Relaxed point defects in Y2Si2O7 (P-1)

Each is one defect in a periodic cell, named by the atoms that it adds and removes. Nearby atoms may have rearranged, and its site needn't be the most stable one. Unless it was free, the lattice is the bulk crystal's, which may come from another functional.

Ru in place of one Y atom (O56RuSi16Y15, charge -2, atomic moments summing to 1 μB), loosely relaxed in HSE06:
88
Lattice="-6.3989 -6.6304 -0.0028 -6.8168 6.6374 0.0143 0.2058 0.9297 -11.9933" pbc="T T T"
O -4.75 1.491 -11.976
O -11.56 1.458 -11.907
O -6.341 -1.349 -11.04
O -6.556 5.291 -11.015
O -8.217 -3.788 -10.795
Y -10.856 -0.274 -10.659
Y -4.201 -0.313 -10.693
O -8.382 2.854 -10.716
Y -5.924 -3.643 -10.61
Si -0.809 -0.16 -10.587
Si -7.401 -0.146 -10.631
Y -6.122 3.003 -10.614
O -3.944 -2.564 -10.463
O -4.163 4.097 -10.481
Si -3.107 3.044 -9.856
O -6.24 -5.783 -9.76
O -8.681 -0.593 -9.769
O -6.416 0.858 -9.807
Si -9.695 3.03 -9.815
O -2.075 -0.657 -9.734
O -10.535 1.679 -9.476
O -3.949 1.702 -9.471
O -5.852 -3.182 -8.285
O -9.054 -3.05 -8.28
O -11.166 -0.772 -8.271
O -4.545 -0.762 -8.287
O -6.031 3.439 -8.259
O -9.263 3.548 -8.225
Y -5.734 1.241 -7.703
Y -2.307 -0.785 -7.57
Y -8.975 -0.627 -7.586
Y -12.341 1.269 -7.613
O -1.439 1.272 -7.581
Si -5.467 -1.852 -7.467
O -7.947 1.322 -7.49
Si -5.675 4.773 -7.436
Si -2.464 2.404 -7.134
Si -9.06 2.396 -7.033
O -6.718 -0.941 -6.949
O -6.935 5.672 -6.93
O -10.347 1.509 -6.721
O -3.803 1.603 -6.677
O -4.505 -2.275 -6.196
O -4.748 4.388 -6.119
O -8.428 -3.464 -5.758
O -8.473 3.232 -5.766
O -6.206 -4.724 -5.479
O -9.143 -0.787 -5.362
O -2.565 -0.785 -5.325
O -6.211 1.977 -5.166
Si -3.958 -1.49 -4.86
Si -10.554 -1.364 -4.849
Si -7.278 -3.866 -4.589
O -4.961 -0.275 -4.548
O -11.626 -0.241 -4.482
Si -7.481 2.801 -4.519
Y -4.058 1.813 -4.45
Y -7.232 -0.29 -4.307
Y -0.609 -0.29 -4.262
Ru -11.383 1.814 -4.079
O -6.926 -2.503 -3.804
O -3.888 -2.614 -3.651
O -1.764 1.669 -3.716
O -7.105 4.145 -3.701
O -4.012 4.085 -3.675
O -8.166 1.653 -3.612
O -8.96 -0.803 -2.53
O -2.496 -0.763 -2.519
O -4.294 1.578 -2.291
O -6.437 -0.022 -2.209
Si -9.864 -2.089 -2.114
Si -3.303 -2.122 -2.12
O -10.836 1.471 -2.113
O -6.779 6.61 -2.127
O -8.822 -3.179 -1.529
Y -8.723 1.215 -1.452
O -9.019 3.478 -1.526
Y -6.835 -2.121 -1.419
Si -12.201 1.054 -1.384
Si -5.529 1.054 -1.406
Y -7.052 4.516 -1.357
Y -2.167 1.193 -1.32
O -11.123 -1.876 -1.138
O -4.544 -1.948 -1.107
O -6.459 -4.39 -0.985
O -6.606 2.232 -0.969
O -8.09 -0.527 -0.068
O -1.571 -0.568 -0.012

Ru in place of one Y atom (O56RuSi16Y15, charge -3), loosely relaxed in HSE06:
88
Lattice="-6.3989 -6.6304 -0.0028 -6.8168 6.6374 0.0143 0.2058 0.9297 -11.9933" pbc="T T T"
O -1.461 0.328 -11.981
O -4.728 1.502 -11.985
O -6.328 -1.337 -11.03
O -6.551 5.299 -11.034
O -8.186 -3.776 -10.753
Y -5.883 -3.656 -10.662
Y -4.177 -0.303 -10.711
Y -10.858 -0.235 -10.724
O -8.345 2.885 -10.714
Si -0.816 -0.166 -10.591
Si -7.387 -0.139 -10.618
Y -6.076 3.004 -10.61
O -3.916 -2.536 -10.483
O -4.133 4.118 -10.467
O -6.228 -5.783 -9.797
O -8.671 -0.568 -9.755
O -6.394 0.872 -9.808
Si -9.672 3.056 -9.836
Si -3.079 3.066 -9.824
O -2.056 -0.677 -9.708
O -10.536 1.706 -9.561
O -3.943 1.726 -9.476
O -5.833 -3.18 -8.302
O -11.176 -0.764 -8.29
O -4.543 -0.761 -8.268
O -6.004 3.437 -8.261
O -9.039 -3.03 -8.24
O -9.261 3.548 -8.233
Y -5.701 1.248 -7.69
Y -2.315 -0.755 -7.559
Y -8.994 -0.591 -7.58
Y -12.344 1.27 -7.634
O -1.438 1.282 -7.642
Si -5.478 -1.857 -7.465
O -7.905 1.339 -7.509
Si -5.675 4.783 -7.448
Si -9.039 2.388 -7.055
Si -2.398 2.427 -7.085
O -6.729 -0.943 -6.953
O -6.956 5.655 -6.964
O -10.3 1.446 -6.815
O -3.76 1.62 -6.671
O -4.54 -2.296 -6.18
O -4.76 4.437 -6.113
O -8.492 3.205 -5.761
O -8.328 -3.509 -5.699
O -6.225 -4.862 -5.589
O -9.165 -0.765 -5.349
O -2.583 -0.826 -5.325
O -6.185 2.007 -5.209
Si -3.985 -1.502 -4.85
Si -10.575 -1.334 -4.825
O -4.966 -0.261 -4.571
Si -7.098 -3.971 -4.464
Y -4.007 1.834 -4.453
Si -7.463 2.787 -4.535
O -11.654 -0.245 -4.387
Y -7.232 -0.33 -4.308
Y -0.639 -0.293 -4.238
Ru -11.697 1.808 -3.907
O -6.954 -2.485 -3.766
O -1.804 1.637 -3.697
O -7.112 4.13 -3.705
O -4.016 4.092 -3.675
O -3.954 -2.611 -3.626
O -8.129 1.634 -3.623
O -8.957 -0.813 -2.515
O -2.554 -0.763 -2.525
O -4.303 1.587 -2.304
O -6.433 -0.027 -2.2
Si -9.868 -2.097 -2.113
Si -3.328 -2.131 -2.111
O -10.76 1.496 -2.082
O -6.874 6.572 -2.075
O -8.842 -3.189 -1.512
Si -12.235 1.113 -1.528
Y -8.704 1.214 -1.459
O -9.016 3.488 -1.534
Y -6.856 -2.129 -1.419
Si -5.523 1.056 -1.412
Y -7.059 4.501 -1.357
Y -2.164 1.174 -1.338
O -4.553 -1.959 -1.078
O -11.128 -1.885 -1.137
O -6.496 -4.368 -0.978
O -6.593 2.232 -0.961
O -8.098 -0.525 -0.052
O -11.819 0.54 -0.01
